Relaxed point defects in BiMg2Cu3O6 (C2/m)

Each is one defect in a periodic cell, named by the atoms that it adds and removes. Nearby atoms may have rearranged, and its site needn't be the most stable one. Unless it was free, the lattice is the bulk crystal's, which may come from another functional.

O in place of one Mg atom (Bi6Cu18Mg11O37, charge -4), loosely relaxed in r2SCAN:
72
Lattice="0 -9.5212 0 8.257 -4.7606 0.0069 -3.6634 0 11.4853" pbc="T T T"
Bi 2.668 -4.885 0.012
Mg 0.101 -3.025 0.027
Bi 5.813 -9.611 0.119
Mg 5.61 -6.372 0.051
Mg 5.444 -3.332 0.079
O 4.628 -11.266 1.092
O 1.965 -9.52 1.054
O 4.744 -7.951 1.069
O 2.037 -6.584 1.098
O 7.446 -6.23 1.05
O 4.58 -4.862 1.089
O 1.92 -3.13 1.065
O 7.148 -12.787 1.173
O 7.632 -9.231 1.238
Cu 1.755 -9.455 2.847
Cu 7.265 -12.712 2.945
Cu 4.606 -11.268 2.886
Cu 4.675 -7.817 2.875
Cu 1.892 -6.471 2.886
Cu 7.334 -6.236 2.866
Cu 4.537 -4.785 2.905
Cu 1.851 -3.138 2.864
Cu -0.878 -4.557 2.968
O 4.574 -11.167 4.683
O 1.627 -9.444 4.653
O -0.945 -7.804 4.742
O 4.579 -7.752 4.68
O 1.798 -6.368 4.698
O -1.079 -4.701 4.741
O 4.443 -4.711 4.722
O 1.775 -3.082 4.666
O -0.98 -1.562 4.691
Bi 3.594 -9.456 5.721
Mg 3.581 -3.122 5.724
Mg 0.82 -1.526 5.684
Bi 6.337 -14.206 5.843
Mg 6.335 -11.052 5.776
Mg 0.852 -7.888 5.776
Mg 6.346 -7.862 5.765
Mg 3.601 -6.296 5.766
Bi 0.843 -4.718 5.776
O 2.574 -11.154 6.711
O 5.544 -9.457 6.805
O 2.631 -7.778 6.838
O -0.109 -6.374 6.838
O 2.756 -4.713 6.823
O -0.104 -3.043 6.818
O 5.321 -12.515 6.851
O 0.034 -9.485 6.861
O 5.385 -6.387 6.858
Cu 2.299 -11.229 8.477
Cu 2.761 -7.813 8.647
Cu 0.039 -6.389 8.641
Cu 2.676 -4.824 8.637
Cu -2.662 -4.604 8.593
Cu -0.04 -3.082 8.646
Cu 5.258 -12.374 8.673
Cu 0.146 -9.598 8.677
Cu -2.76 -1.641 8.658
O -2.105 -8.369 10.114
O 4.099 -11.935 10.169
O 2.656 -11.478 10.237
O 2.897 -7.867 10.446
O 0.137 -6.419 10.441
O 2.722 -4.835 10.444
O -2.732 -4.524 10.369
O 0.239 -9.653 10.482
O 0.031 -3.236 10.459
O -2.661 -1.559 10.463
Bi -3.575 -9.277 11.385
Mg -0.824 -11.119 11.484
Mg -0.674 -8.042 11.476

O in place of one Mg atom (Bi6Cu18Mg11O37, charge -1, atomic moments summing to 1 μB), loosely relaxed in r2SCAN:
72
Lattice="0 -9.5212 0 8.257 -4.7606 0.0069 -3.6634 0 11.4853" pbc="T T T"
Mg 5.586 -6.348 0.036
Bi 2.691 -4.858 0.01
Mg 0.078 -3.086 0.046
Bi 5.695 -9.55 0.12
Mg 5.47 -3.306 0.1
O 1.966 -9.503 1.023
O 4.66 -7.931 1.046
O 4.656 -11.19 1.094
O 2.013 -6.542 1.07
O 7.41 -6.281 1.057
O 4.582 -4.839 1.092
O 1.897 -3.15 1.076
O 7.173 -12.85 1.199
O 7.49 -9.343 1.176
Cu 1.852 -9.423 2.833
Cu 4.621 -11.169 2.901
Cu 4.585 -7.82 2.859
Cu 1.919 -6.444 2.869
Cu 7.299 -6.201 2.876
Cu 4.578 -4.805 2.915
Cu -0.9 -4.685 2.939
Cu 1.864 -3.169 2.872
Cu 7.278 -12.772 2.972
O 4.589 -11.123 4.711
O 1.732 -9.447 4.652
O 4.57 -7.822 4.681
O 1.823 -6.356 4.696
O -1.027 -4.724 4.74
O 4.509 -4.714 4.743
O 1.807 -3.105 4.676
O -0.973 -1.545 4.706
O -0.958 -7.855 4.777
Mg 3.62 -12.655 5.733
Bi 3.621 -9.465 5.702
Mg 6.38 -7.874 5.748
Bi 0.871 -4.721 5.743
Mg 0.845 -1.537 5.67
Mg 6.368 -11.068 5.814
Mg 0.876 -7.893 5.766
Mg 3.625 -6.303 5.764
Bi 6.358 -14.223 5.881
O 2.635 -11.105 6.7
O 0.05 -9.497 6.835
O 5.492 -9.464 6.782
O 2.688 -7.863 6.815
O -0.051 -6.345 6.823
O 2.749 -4.718 6.806
O -0.056 -3.087 6.81
O 5.37 -12.553 6.932
O 5.418 -6.383 6.866
Cu 2.404 -11.227 8.48
Cu 0.189 -9.609 8.649
Cu 2.787 -7.914 8.638
Cu 0.097 -6.318 8.626
Cu 2.66 -4.746 8.625
Cu -2.733 -4.591 8.58
Cu 0.03 -3.13 8.643
Cu 4.899 -12.238 8.736
Cu 5.466 -6.467 8.681
O -2.256 -8.388 10.001
O 4.089 -11.74 10.341
O 2.646 -11.357 10.29
O 2.86 -7.925 10.448
O 0.124 -6.399 10.421
O 2.741 -4.79 10.431
O -2.689 -4.506 10.355
O 0.216 -9.64 10.46
O 0.064 -3.213 10.466
O -2.69 -1.599 10.477
Bi -3.583 -9.353 11.417
Mg -0.773 -8.002 11.392
Mg -0.852 -11.133 11.479

O in place of one Bi atom (Bi5Cu18Mg12O37, charge -1, atomic moments summing to 3.7 μB), loosely relaxed in r2SCAN:
72
Lattice="0 -9.5212 0 8.257 -4.7606 0.0069 -3.6634 0 11.4853" pbc="T T T"
Mg 8.249 -11.228 0.011
Bi 5.49 -9.533 0.018
Mg 2.64 -8 0.017
Bi 2.743 -4.774 0.009
Mg 5.581 -3.236 0.004
Mg 2.653 -1.551 0.009
O 7.963 -5.284 0.426
O 4.554 -11.166 1.045
O 7.38 -9.474 1.045
O 4.601 -7.869 1.045
O 1.81 -6.374 1.095
O 7.333 -6.378 1.054
O 4.612 -4.799 1.076
O 1.777 -3.171 1.078
O 7.192 -12.476 1.158
O 2.071 -9.542 1.151
Cu 7.271 -12.568 2.894
Cu 4.591 -11.15 2.855
Cu 1.944 -9.548 2.889
Cu 4.595 -7.889 2.856
Cu 1.834 -6.349 2.899
Cu 4.579 -4.791 2.885
Cu -0.89 -4.738 2.853
Cu 1.806 -3.156 2.887
Cu -0.858 -1.555 2.881
O 4.623 -11.15 4.681
O 1.785 -9.52 4.703
O -0.879 -7.887 4.7
O 4.617 -7.887 4.679
O 1.866 -6.387 4.713
O -0.954 -4.754 4.68
O 4.55 -4.755 4.701
O 1.859 -3.127 4.705
O -0.87 -1.622 4.696
Mg 3.677 -12.691 5.744
Bi 3.68 -9.517 5.747
Mg -1.828 -6.339 5.738
Mg 3.677 -6.344 5.746
Mg -1.827 -3.172 5.727
Mg 0.926 -11.104 5.763
Bi -1.827 -9.516 5.752
Mg 0.926 -7.932 5.756
Bi 0.917 -4.756 5.763
O 5.478 -12.646 6.809
O 2.739 -11.149 6.802
O 0.057 -9.516 6.805
O 5.566 -9.52 6.798
O 2.736 -7.886 6.799
O -0.028 -6.391 6.813
O 5.482 -6.391 6.793
O 2.821 -4.756 6.794
O -0.03 -3.127 6.819
Cu 2.745 -11.116 8.619
Cu 0.017 -9.51 8.624
Cu -2.702 -7.852 8.623
Cu 2.756 -7.927 8.616
Cu -0.051 -6.402 8.635
Cu -2.734 -4.794 8.617
Cu 2.665 -4.754 8.608
Cu -0.025 -3.148 8.647
Cu -2.69 -1.699 8.599
O 2.474 -4.771 10.34
O -2.612 -1.847 10.331
O 2.77 -11.126 10.425
O -0.024 -9.52 10.431
O 2.771 -7.91 10.428
O -2.647 -7.757 10.357
O -0.019 -6.414 10.446
O -2.79 -4.81 10.433
O 0.012 -3.149 10.462
Mg 4.612 -7.93 11.399
Mg 1.834 -6.323 11.398

O in place of one Bi atom (Bi5Cu18Mg12O37, charge -3, atomic moments summing to 1.9 μB), loosely relaxed in r2SCAN:
72
Lattice="0 -9.5212 0 8.257 -4.7606 0.0069 -3.6634 0 11.4853" pbc="T T T"
Mg 8.252 -11.255 0.007
Bi 5.487 -9.54 0.041
Mg 2.61 -8.011 0.018
Bi 2.737 -4.772 0.006
Mg 5.602 -3.248 0.007
Mg 2.629 -1.539 0.014
O 7.97 -5.296 0.411
O 4.543 -11.177 1.046
O 7.384 -9.454 1.048
O 4.611 -7.855 1.044
O 7.326 -6.39 1.041
O 1.808 -6.375 1.095
O 4.617 -4.805 1.066
O 1.774 -3.169 1.079
O 7.187 -12.458 1.156
O 2.079 -9.542 1.16
Cu 7.31 -12.605 2.89
Cu 4.563 -11.145 2.857
Cu 1.895 -9.539 2.897
Cu 7.342 -9.466 2.864
Cu 4.616 -7.856 2.857
Cu 1.852 -6.393 2.898
Cu 4.581 -4.802 2.871
Cu 1.822 -3.108 2.886
Cu -0.846 -1.57 2.869
O 4.639 -11.17 4.676
O 1.758 -9.516 4.705
O -0.87 -7.885 4.69
O 4.638 -7.864 4.678
O 1.891 -6.432 4.705
O 4.541 -4.756 4.684
O -0.99 -4.747 4.676
O 1.883 -3.082 4.698
O -0.863 -1.628 4.686
Mg 3.681 -12.689 5.739
Bi -1.825 -9.514 5.748
Bi 3.68 -9.517 5.733
Mg -1.822 -6.337 5.728
Mg 3.68 -6.341 5.74
Mg -1.821 -3.17 5.735
Mg 0.926 -11.104 5.768
Mg 0.925 -7.927 5.761
Bi 0.928 -4.756 5.786
O 5.478 -12.628 6.797
O 2.736 -11.161 6.811
O 0.072 -9.514 6.814
O 5.576 -9.521 6.802
O 2.733 -7.871 6.807
O -0.064 -6.443 6.828
O 5.476 -6.396 6.792
O 2.901 -4.752 6.812
O -0.059 -3.067 6.835
Cu 2.738 -11.133 8.624
Cu 0.027 -9.49 8.632
Cu 2.755 -7.913 8.618
Cu -2.677 -7.833 8.61
Cu -0.127 -6.474 8.644
Cu -2.74 -4.811 8.618
Cu 2.757 -4.757 8.613
Cu -2.727 -1.672 8.599
Cu -0.018 -3.135 8.653
O 2.454 -4.774 10.331
O -2.618 -1.856 10.332
O 2.767 -11.122 10.428
O -0.024 -9.516 10.439
O 2.765 -7.916 10.429
O -2.655 -7.766 10.351
O -2.805 -4.818 10.436
O -0.03 -6.429 10.457
O 0.012 -3.137 10.469
Mg 4.613 -7.927 11.389
Mg 1.833 -6.319 11.375

O in place of one Bi atom (Bi5Cu18Mg12O37, charge -5), loosely relaxed in r2SCAN:
72
Lattice="0 -9.5212 0 8.257 -4.7606 0.0069 -3.6634 0 11.4853" pbc="T T T"
Mg 2.559 -8.036 0.009
Mg 2.599 -1.52 0.009
Mg 5.57 -12.721 0.112
Bi 5.474 -9.571 0.059
O 7.668 -5.087 0.063
O 7.277 -6.288 0.909
O 4.453 -11.197 1.048
O 4.617 -4.808 1.04
O 1.987 -9.548 1.129
O 7.392 -9.357 1.057
O 4.53 -7.89 1.062
O 1.804 -6.37 1.085
O 1.778 -3.154 1.078
O 7.115 -12.269 1.201
Cu -0.817 -1.321 2.739
Cu 7.304 -12.537 2.909
Cu 4.548 -11.225 2.864
Cu 1.781 -9.52 2.865
Cu 4.551 -7.868 2.867
Cu 1.851 -6.377 2.898
Cu 4.576 -4.775 2.855
Cu -0.874 -4.69 2.862
Cu 1.869 -3.157 2.89
O -0.848 -1.573 4.562
O 4.675 -11.217 4.678
O 1.729 -9.496 4.674
O -0.851 -7.871 4.698
O 4.668 -7.808 4.668
O 1.906 -6.409 4.709
O -0.953 -4.748 4.676
O 4.532 -4.742 4.671
O 1.917 -3.084 4.699
Mg 0.937 -11.094 5.711
Bi -1.809 -9.506 5.715
Bi 3.693 -9.511 5.727
Mg 0.943 -7.912 5.749
Mg -1.798 -6.329 5.728
Mg 3.686 -6.327 5.749
Mg -1.792 -3.158 5.669
Mg 3.693 -12.695 5.773
Bi 0.961 -4.741 5.915
O 5.509 -6.394 6.738
O 5.504 -12.637 6.794
O 2.715 -11.194 6.814
O 0.082 -9.517 6.79
O 5.646 -9.506 6.795
O 2.725 -7.828 6.826
O -0.085 -6.518 6.848
O -0.11 -2.937 6.815
O 3.026 -4.761 6.95
Cu -2.662 -1.703 8.542
Cu 2.698 -11.123 8.614
Cu -0.009 -9.527 8.611
Cu -2.714 -7.916 8.608
Cu 2.7 -7.819 8.632
Cu -0.098 -6.562 8.648
Cu -2.742 -4.791 8.597
Cu -0.041 -3.02 8.629
Cu 3.307 -4.899 8.764
O -2.516 -1.976 10.263
O 2.743 -11.166 10.413
O -0.039 -9.527 10.423
O 2.714 -7.898 10.439
O -2.705 -7.804 10.359
O 0.003 -6.434 10.45
O -2.869 -4.833 10.411
O 0.16 -3.219 10.424
O 2.861 -4.88 10.593
Mg 4.601 -7.874 11.353
Bi -0.963 -4.762 11.446
Mg 4.585 -11.254 11.471
Mg 1.742 -6.41 11.485

O in place of one Bi atom (Bi5Cu18Mg12O37, charge -7), loosely relaxed in r2SCAN:
72
Lattice="0 -9.5212 0 8.257 -4.7606 0.0069 -3.6634 0 11.4853" pbc="T T T"
Mg 2.615 -8.018 0.011
Mg -0.001 -6.553 0.002
O 0.021 -0.698 0.029
Bi 5.472 -9.563 0.068
Mg 2.694 -11.063 0.156
O 7.436 -6.367 0.907
O 4.591 -11.307 1.046
O 7.247 -12.585 1.118
O 7.433 -9.543 1.088
O 4.759 -7.755 1.071
O 1.811 -6.4 1.085
O 4.668 -4.8 1.055
O 1.75 -3.158 1.069
O 2.35 -9.497 1.245
Cu 4.672 -11.365 2.846
Cu -0.672 -1.406 2.766
Cu 7.332 -12.668 2.87
Cu 1.788 -9.494 2.907
Cu 4.765 -7.662 2.862
Cu 1.827 -6.404 2.893
Cu -0.912 -4.756 2.893
Cu 4.619 -4.781 2.852
Cu 1.788 -3.113 2.879
O 4.725 -11.333 4.645
O -0.882 -1.579 4.603
O 1.534 -9.495 4.691
O -0.893 -7.879 4.681
O 4.745 -7.644 4.662
O 1.882 -6.427 4.697
O -1.024 -4.734 4.694
O 4.546 -4.744 4.66
O 1.876 -3.056 4.68
Bi 3.669 -9.494 5.56
Bi 6.422 -14.271 5.744
Mg 3.675 -12.671 5.732
Mg 0.922 -11.085 5.744
Mg 3.673 -6.324 5.746
Mg 6.42 -11.091 5.75
Mg 0.918 -7.914 5.763
Mg -1.834 -3.142 5.752
Bi 0.922 -4.741 5.903
O 5.485 -12.647 6.817
O 2.715 -11.178 6.791
O 0.039 -9.509 6.829
O 5.605 -9.499 6.799
O 2.715 -7.814 6.8
O -0.13 -6.56 6.843
O 3.042 -4.731 6.797
O -0.135 -2.899 6.834
O 5.479 -6.331 6.895
Cu 2.749 -11.14 8.596
Cu -0.024 -9.528 8.636
Cu 5.478 -9.529 8.597
Cu -2.721 -7.931 8.628
Cu 2.813 -7.864 8.6
Cu -0.091 -6.601 8.642
Cu 2.815 -4.754 8.584
Cu -0.127 -2.905 8.636
Cu 5.231 -6.143 8.727
O 2.28 -4.746 10.253
O 2.788 -11.156 10.406
O -0.075 -9.555 10.433
O 2.828 -7.931 10.413
O -2.658 -7.831 10.379
O 0.012 -6.554 10.443
O -2.858 -4.784 10.401
O -0.142 -2.988 10.426
O -2.858 -1.604 10.585
Mg 1.895 -6.305 11.333
Bi -0.884 -4.797 11.42
Mg 4.588 -8.06 11.491
Mg 1.983 -3.263 11.479

O in place of one Bi atom (Bi5Cu18Mg12O37, charge -2, atomic moments summing to 2.8 μB), loosely relaxed in r2SCAN:
72
Lattice="0 -9.5212 0 8.257 -4.7606 0.0069 -3.6634 0 11.4853" pbc="T T T"
Mg 8.249 -11.229 0.013
Bi 5.488 -9.538 0.032
Mg 2.619 -8.011 0.032
Bi 2.738 -4.775 0.008
Mg 2.639 -1.539 0.022
O 7.967 -5.284 0.413
O 4.559 -11.174 1.047
O 7.382 -9.458 1.047
O 4.612 -7.858 1.042
O 7.333 -6.378 1.045
O 1.808 -6.368 1.097
O 4.613 -4.801 1.069
O 1.777 -3.173 1.078
O 7.197 -12.467 1.155
O 2.072 -9.546 1.163
Cu 7.3 -12.593 2.89
Cu 4.584 -11.149 2.858
Cu 1.918 -9.545 2.901
Cu 4.611 -7.876 2.855
Cu 1.836 -6.367 2.9
Cu 4.578 -4.798 2.876
Cu -0.885 -4.722 2.856
Cu 1.815 -3.137 2.887
Cu -0.847 -1.555 2.874
O 4.633 -11.163 4.681
O 1.767 -9.519 4.709
O -0.875 -7.887 4.696
O 4.63 -7.878 4.678
O 1.87 -6.4 4.712
O -0.957 -4.753 4.682
O 4.543 -4.757 4.693
O 1.865 -3.117 4.704
O -0.865 -1.628 4.693
Mg 3.679 -12.69 5.74
Bi -1.826 -9.518 5.748
Bi 3.677 -9.52 5.736
Mg -1.828 -6.34 5.734
Mg 3.679 -6.345 5.74
Mg -1.825 -3.172 5.73
Mg 0.925 -11.106 5.767
Mg 0.924 -7.932 5.76
Bi 0.924 -4.758 5.77
O 5.476 -12.643 6.809
O 2.736 -11.16 6.804
O 0.063 -9.518 6.812
O 5.571 -9.522 6.794
O 2.733 -7.876 6.799
O -0.041 -6.406 6.815
O 5.48 -6.394 6.795
O 2.845 -4.756 6.796
O -0.04 -3.113 6.823
Cu 2.738 -11.131 8.62
Cu 0.022 -9.505 8.631
Cu -2.718 -7.869 8.625
Cu 2.752 -7.912 8.614
Cu -0.068 -6.412 8.637
Cu -2.736 -4.799 8.611
Cu 2.703 -4.758 8.604
Cu -0.014 -3.146 8.65
Cu -2.714 -1.668 8.601
O 2.467 -4.776 10.334
O -2.616 -1.844 10.333
O 2.769 -11.119 10.425
O -0.025 -9.517 10.438
O 2.767 -7.914 10.427
O -2.655 -7.751 10.36
O -0.031 -6.424 10.45
O -2.795 -4.809 10.429
O 0.007 -3.142 10.466
Mg 4.613 -7.924 11.392
Mg 1.834 -6.317 11.378
Mg 1.937 -3.247 11.483

Cu in place of one O atom (Bi6Cu19Mg12O35, charge +1), loosely relaxed in r2SCAN:
72
Lattice="0 -9.5212 0 8.257 -4.7606 0.0069 -3.6634 0 11.4853" pbc="T T T"
Bi -0.001 -9.5 0.024
Bi 5.457 -9.408 0.235
O 1.8 -6.432 0.948
O 7.318 -12.619 1.049
O 7.572 -9.519 1.04
O 1.929 -9.449 1.023
O 7.262 -6.393 1.027
O 4.656 -4.846 1.023
O 1.825 -3.138 1.03
O 4.496 -11.254 1.099
Cu 1.527 -6.306 2.749
Cu 1.999 -9.413 2.841
Cu -0.859 -7.861 2.843
Cu 7.251 -6.477 2.841
Cu 4.622 -4.894 2.839
Cu -0.65 -4.767 2.827
Cu 1.881 -3.172 2.841
Cu 4.54 -11.171 2.893
Cu 5.361 -8.712 2.959
Cu 3.535 -7.218 3.279
O 4.671 -7.96 4.631
O 1.922 -6.4 4.578
O -0.897 -4.766 4.64
O -0.853 -1.661 4.649
O 4.649 -11.152 4.699
O 1.882 -9.523 4.661
O -0.827 -7.902 4.652
O 4.598 -4.821 4.661
O 1.92 -3.15 4.655
Mg 0.974 -11.124 5.701
Bi -1.766 -9.541 5.707
Mg 0.974 -7.953 5.708
Mg -1.77 -6.366 5.709
Bi 0.976 -4.773 5.737
Mg 3.719 -3.197 5.709
Bi 3.71 -9.562 5.82
Mg -1.755 -3.18 5.759
Mg 3.752 -6.33 5.867
O 5.524 -12.678 6.731
O 2.75 -11.175 6.848
O 0.108 -9.542 6.763
O 5.65 -9.532 6.771
O 2.769 -7.871 6.781
O 0.048 -6.416 6.785
O 5.558 -6.405 6.805
O 2.863 -4.755 6.774
O 0.044 -3.139 6.77
Cu 5.449 -12.728 8.537
Cu 0.077 -9.513 8.597
Cu 2.712 -7.917 8.608
Cu 0.093 -6.496 8.611
Cu -2.63 -4.748 8.572
Cu 2.838 -4.648 8.585
Cu 0.076 -3.146 8.588
Cu -2.704 -1.582 8.624
Cu 2.621 -11.05 8.679
O -2.848 -7.883 10.338
O -0.046 -9.494 10.419
O 2.781 -7.847 10.419
O -2.739 -4.744 10.366
O 2.753 -4.626 10.397
O 0.044 -3.158 10.399
O -2.712 -1.587 10.442
O 2.669 -10.977 10.514
O 0.081 -6.46 10.458
Mg -1.065 -7.948 11.218
Mg 1.937 -6.222 11.251
Mg 4.539 -11.061 11.385
Mg 4.601 -7.936 11.428
Mg 1.837 -12.623 11.481
Mg -0.879 -11.096 11.452
Bi -0.896 -4.764 11.465

Cu in place of one O atom (Bi6Cu19Mg12O35, charge -1), loosely relaxed in r2SCAN:
72
Lattice="0 -9.5212 0 8.257 -4.7606 0.0069 -3.6634 0 11.4853" pbc="T T T"
Bi 2.744 -4.755 0.041
Bi 0.091 -9.524 0.283
O 1.817 -6.478 1.016
O 1.813 -3.034 1.021
O 7.219 -12.531 1.111
O 4.352 -11.107 1.087
O 7.467 -9.524 1.056
O 4.348 -7.929 1.091
O 7.204 -6.516 1.11
O 4.665 -4.758 1.074
Cu 3.193 -9.501 2.014
Cu 1.894 -6.579 2.833
Cu -0.857 -4.761 2.849
Cu 1.872 -2.933 2.837
Cu 7.316 -12.589 2.907
Cu 4.571 -11.324 2.885
Cu 1.008 -9.558 2.91
Cu 4.575 -7.692 2.89
Cu 7.29 -6.455 2.909
Cu 4.658 -4.765 2.887
O 1.73 -9.527 4.632
O 1.919 -6.431 4.648
O 4.7 -11.243 4.687
O -0.862 -7.898 4.709
O 4.701 -7.806 4.69
O -0.95 -4.759 4.655
O 4.575 -4.761 4.703
O 1.909 -3.09 4.65
O -0.863 -1.627 4.71
Bi 3.698 -9.523 5.664
Bi 0.971 -4.763 5.684
Mg 3.702 -12.697 5.766
Mg 0.955 -11.11 5.766
Bi -1.81 -9.522 5.769
Mg 0.957 -7.937 5.76
Mg -1.798 -6.341 5.765
Mg 3.704 -6.349 5.769
Mg -1.798 -3.184 5.771
O 5.511 -12.668 6.833
O 2.761 -11.171 6.78
O 0.071 -9.524 6.817
O 5.596 -9.526 6.79
O 2.757 -7.875 6.778
O 0.021 -6.384 6.768
O 5.516 -6.376 6.838
O 2.835 -4.761 6.823
O 0.02 -3.141 6.769
Cu 2.795 -11.213 8.584
Cu -0.145 -9.515 8.621
Cu 2.806 -7.844 8.582
Cu 0.088 -6.29 8.573
Cu -2.726 -4.772 8.594
Cu 0.12 -3.241 8.572
Cu 5.453 -12.752 8.651
Cu 5.438 -6.287 8.653
Cu 2.957 -4.748 8.67
O 2.793 -11.227 10.388
O -0.209 -9.517 10.44
O 2.792 -7.814 10.383
O 0.124 -6.302 10.382
O -2.798 -4.759 10.406
O 0.127 -3.209 10.38
O -2.74 -7.914 10.46
O 2.91 -4.757 10.528
O -2.735 -1.613 10.459
Mg -0.885 -7.788 11.203
Mg -0.881 -1.724 11.208
Bi 1.871 -9.52 11.425
Mg 1.89 -6.301 11.448
Mg 4.578 -11.126 11.469
Mg 4.576 -7.917 11.469
Mg 1.894 -3.212 11.459

Cu in place of one O atom (Bi6Cu19Mg12O35, charge -3), loosely relaxed in r2SCAN:
72
Lattice="0 -9.5212 0 8.257 -4.7606 0.0069 -3.6634 0 11.4853" pbc="T T T"
Bi 8.159 -4.777 0.192
Bi 5.363 -9.428 0.264
O 7.487 -9.55 1.047
O 1.729 -6.457 0.976
O 4.604 -4.839 1.022
O 1.706 -3.111 1.049
O 7.153 -12.475 1.081
O 4.409 -11.302 1.068
O 2.082 -9.441 1.063
O 6.859 -6.753 1.274
Cu 5.706 -7.394 2.68
Cu 1.846 -9.605 2.839
Cu 1.61 -6.362 2.78
Cu -0.767 -4.798 2.843
Cu 4.659 -4.819 2.836
Cu 7.315 -12.526 2.874
Cu 4.58 -11.311 2.869
Cu 1.819 -3.085 2.86
Cu -0.451 -1.615 2.868
Cu 3.395 -7.831 3.194
O 4.887 -7.742 4.373
O 1.785 -9.557 4.64
O 1.97 -6.43 4.579
O 4.78 -11.285 4.665
O -0.777 -7.886 4.673
O -0.841 -4.776 4.652
O 4.646 -4.775 4.656
O 1.983 -3.131 4.67
O -0.68 -1.622 4.705
Mg 3.786 -12.7 5.733
Bi -1.71 -9.541 5.724
Bi 3.814 -9.55 5.74
Mg 1.036 -7.957 5.717
Mg -1.717 -6.366 5.734
Mg 3.801 -6.337 5.725
Mg -1.684 -3.185 5.695
Mg 1.064 -11.116 5.777
Bi 1.036 -4.786 5.768
O 5.584 -12.677 6.8
O 2.824 -11.197 6.84
O 0.177 -9.518 6.799
O 5.824 -9.517 6.792
O 2.794 -7.769 6.769
O 0.082 -6.464 6.811
O 5.588 -6.448 6.763
O 2.976 -4.764 6.777
O 0.086 -3.113 6.786
Cu 5.433 -12.775 8.598
Cu 0.082 -9.471 8.606
Cu 2.687 -7.794 8.584
Cu 0.109 -6.63 8.633
Cu -2.613 -4.741 8.575
Cu 2.866 -4.721 8.587
Cu 0.006 -3.143 8.592
Cu -2.737 -1.683 8.59
Cu 2.673 -10.982 8.654
O -0.139 -9.508 10.393
O -2.94 -7.916 10.399
O 2.715 -7.843 10.401
O -2.848 -4.794 10.357
O 2.627 -4.648 10.382
O -0.031 -3.138 10.393
O -2.779 -1.705 10.408
O 2.594 -10.963 10.482
O 0.01 -6.518 10.476
Mg -1.152 -7.978 11.242
Mg 1.853 -6.24 11.246
Mg 1.777 -12.625 11.447
Mg 4.447 -11.095 11.415
Mg 4.492 -7.975 11.415
Mg -0.972 -1.577 11.425
Bi -0.977 -4.764 11.477

Cu in place of one Mg atom (Bi6Cu19Mg11O36, charge -1), loosely relaxed in r2SCAN:
72
Lattice="0 -9.5212 0 8.257 -4.7606 0.0069 -3.6634 0 11.4853" pbc="T T T"
Bi -0.001 -9.509 0.002
Mg 2.76 -7.936 0.013
Bi 2.748 -4.775 0.021
Mg -0.003 -3.184 0.009
O 7.297 -12.621 1.058
O 4.555 -11.155 1.058
O 1.906 -9.529 1.056
O 7.381 -9.533 1.059
O 4.583 -7.91 1.05
O 1.878 -6.419 1.106
O 7.306 -6.406 1.063
O 4.666 -4.759 1.059
O 1.793 -3.115 1.062
Cu 7.34 -12.594 2.867
Cu 4.595 -11.153 2.872
Cu 7.332 -9.588 2.874
Cu 1.868 -9.529 2.868
Cu 4.609 -7.905 2.863
Cu 1.866 -6.395 2.904
Cu 7.334 -6.383 2.876
Cu 4.611 -4.758 2.873
Cu 1.831 -3.106 2.872
O 4.627 -11.154 4.688
O 1.786 -9.515 4.684
O -0.88 -7.867 4.677
O 4.621 -7.888 4.679
O 1.877 -6.401 4.712
O -0.971 -4.766 4.684
O 4.524 -4.757 4.687
O 1.866 -3.125 4.685
O -0.879 -1.645 4.683
Bi -1.831 -9.515 5.746
Bi 3.678 -9.52 5.736
Mg 0.92 -7.934 5.748
Mg 3.682 -6.347 5.75
Bi 0.919 -4.76 5.749
Mg -1.83 -3.172 5.736
Mg 3.676 -3.174 5.739
Mg 0.919 -1.586 5.732
Mg -1.828 -6.347 5.751
O 5.47 -12.624 6.822
O 2.729 -11.154 6.775
O 0.078 -9.522 6.798
O 5.557 -9.516 6.804
O 2.734 -7.894 6.796
O -0.022 -6.398 6.815
O 5.48 -6.41 6.811
O 2.819 -4.758 6.799
O -0.028 -3.12 6.8
Cu 5.492 -12.595 8.636
Cu 2.698 -11.168 8.585
Cu 0.012 -9.517 8.611
Cu 5.481 -9.501 8.624
Cu 2.773 -7.9 8.612
Cu 0.017 -6.407 8.628
Cu 5.499 -6.445 8.625
Cu 2.751 -4.748 8.614
Cu 0.013 -3.11 8.616
O 2.694 -11.171 10.387
O -0.06 -9.519 10.428
O -2.707 -7.851 10.436
O 2.79 -7.897 10.428
O 0.052 -6.416 10.438
O -2.816 -4.777 10.429
O 2.692 -4.761 10.426
O 0.024 -3.128 10.43
O -2.728 -1.655 10.432
Cu 4.586 -11.102 11.487
Bi 1.841 -9.54 11.466
Mg 1.849 -6.351 11.488
Mg 1.829 -3.179 11.479
Mg -0.918 -1.594 11.484
